Relaxed crystal structures

GeSi7 (P-43m), relaxed in r2SCAN+rVV10:
{"group": "P-43m", "cell": {"a": 5.456}, "sites": [["Ge", "1a", 0, 0, 0], ["Si", "3c", 0, 0.5, 0.5], ["Si", "4e", 0.2525, 0.2525, 0.2525]]}
